Relaxed crystal structures

La3Ni2O7 (Cmcm), relaxed in HSE06:
{"group": "Cmcm", "cell": {"a": 20.525, "b": 5.483, "c": 5.366}, "sites": [["La", "4c", 0, 0.248, 0.25], ["La", "8g", 0.1805, 0.238, 0.25], ["Ni", "8g", 0.0963, 0.7457, 0.25], ["O", "4c", 0, 0.6803, 0.25], ["O", "8e", 0.0861, 0, 0], ["O", "8e", 0.3894, 0, 0], ["O", "8g", 0.205, 0.8019, 0.25]]}

NaLaTc2O6 (Pmc21), relaxed in HSE06:
{"group": "Pmc2_1", "cell": {"a": 7.802, "b": 5.525, "c": 5.536}, "sites": [["La", "2a", 0, 0.7463, 0.03], ["Na", "2b", 0.5, 0.7573, 0.9827], ["Tc", "4c", 0.2608, 0.7518, 0.5021], ["O", "2a", 0, 0.8172, 0.4911], ["O", "2b", 0.5, 0.6791, 0.5161], ["O", "4c", 0.2038, 0.4738, 0.2775], ["O", "4c", 0.2764, 0.0358, 0.7162]]}

LaTcO2N (Pna21), relaxed in HSE06:
{"group": "Pna2_1", "cell": {"a": 5.617, "b": 5.63, "c": 7.898}, "sites": [["La", "4a", 0.0287, 0.9911, 0.25], ["Tc", "4a", 0.5012, -0.0237, -0.0012], ["O", "4a", 0.478, 0.0866, 0.2417], ["N", "4a", 0.2695, 0.7283, 0.0295], ["O", "4a", 0.7222, 0.2743, 0.9443]]}

BaLaTc2O5N (P4/mmm), relaxed in HSE06:
{"group": "P4/mmm", "cell": {"a": 4.002, "c": 7.96}, "sites": [["La", "1a", 0, 0, 0], ["Ba", "1b", 0, 0, 0.5], ["Tc", "2h", 0.5, 0.5, 0.2382], ["N", "1c", 0.5, 0.5, 0], ["O", "1d", 0.5, 0.5, 0.5], ["O", "4i", 0, 0.5, 0.2355]]}

La2Mn2ThP2O4 (I4/mmm), relaxed in HSE06:
{"group": "I4/mmm", "cell": {"a": 4.02, "c": 23.63}, "sites": [["Th", "2a", 0, 0, 0], ["La", "4e", 0, 0, 0.3892], ["Mn", "4d", 0, 0.5, 0.25], ["P", "4e", 0, 0, 0.1883], ["O", "8g", 0, 0.5, 0.058]]}

La3MnPO3Te (P4/nmm), relaxed in HSE06:
{"group": "P4/nmm", "origin": 2, "cell": {"a": 4.102, "c": 22.075}, "sites": [["La", "2c", 0.25, 0.25, 0.3528], ["La", "2c", 0.25, 0.25, 0.7555], ["La", "2c", 0.25, 0.25, 0.9458], ["Mn", "2b", 0.75, 0.25, 0.5], ["P", "2c", 0.25, 0.25, 0.5646], ["Te", "2c", 0.25, 0.25, 0.1493], ["O", "4f", 0.75, 0.25, 0.2986], ["O", "2a", 0.75, 0.25, 0]]}

La2AcMnPO3Te (P4/nmm), relaxed in HSE06:
{"group": "P4/nmm", "origin": 2, "cell": {"a": 4.135, "c": 22.37}, "sites": [["Ac", "2c", 0.25, 0.25, 0.3514], ["La", "2c", 0.25, 0.25, 0.7597], ["La", "2c", 0.25, 0.25, 0.9472], ["Mn", "2b", 0.75, 0.25, 0.5], ["P", "2c", 0.25, 0.25, 0.5634], ["Te", "2c", 0.25, 0.25, 0.1466], ["O", "4f", 0.75, 0.25, 0.2936], ["O", "2a", 0.75, 0.25, 0]]}

La2AcMnPO3Se (P4/nmm), relaxed in HSE06:
{"group": "P4/nmm", "origin": 2, "cell": {"a": 4.074, "c": 22.029}, "sites": [["Ac", "2c", 0.25, 0.25, 0.3479], ["La", "2c", 0.25, 0.25, 0.7672], ["La", "2c", 0.25, 0.25, 0.9452], ["Mn", "2b", 0.75, 0.25, 0.5], ["P", "2c", 0.25, 0.25, 0.5653], ["Se", "2c", 0.25, 0.25, 0.1438], ["O", "4f", 0.75, 0.25, 0.288], ["O", "2a", 0.75, 0.25, 0]]}

LaNdAcMnPO3Te (P4/nmm), relaxed in HSE06:
{"group": "P4/nmm", "origin": 2, "cell": {"a": 4.115, "c": 22.277}, "sites": [["Ac", "2c", 0.25, 0.25, 0.3504], ["La", "2c", 0.25, 0.25, 0.762], ["Nd", "2c", 0.25, 0.25, 0.9493], ["Mn", "2b", 0.75, 0.25, 0.5], ["P", "2c", 0.25, 0.25, 0.5639], ["Te", "2c", 0.25, 0.25, 0.1434], ["O", "4f", 0.75, 0.25, 0.2918], ["O", "2a", 0.75, 0.25, 0]]}

LaNdAcMnPO3Te (R-3m), relaxed in HSE06:
{"group": "R-3m", "cell": {"a": 4.145, "c": 77.188}, "sites": [["Ac", "6c", 0, 0, 0.3541], ["La", "6c", 0, 0, 0.748], ["Nd", "6c", 0, 0, 0.4526], ["Mn", "6c", 0, 0, 0.8222], ["P", "6c", 0, 0, 0.1455], ["Te", "6c", 0, 0, 0.0518], ["O", "6c", 0, 0, 0.6786], ["O", "6c", 0, 0, 0.4225], ["O", "6c", 0, 0, 0.7785]]}
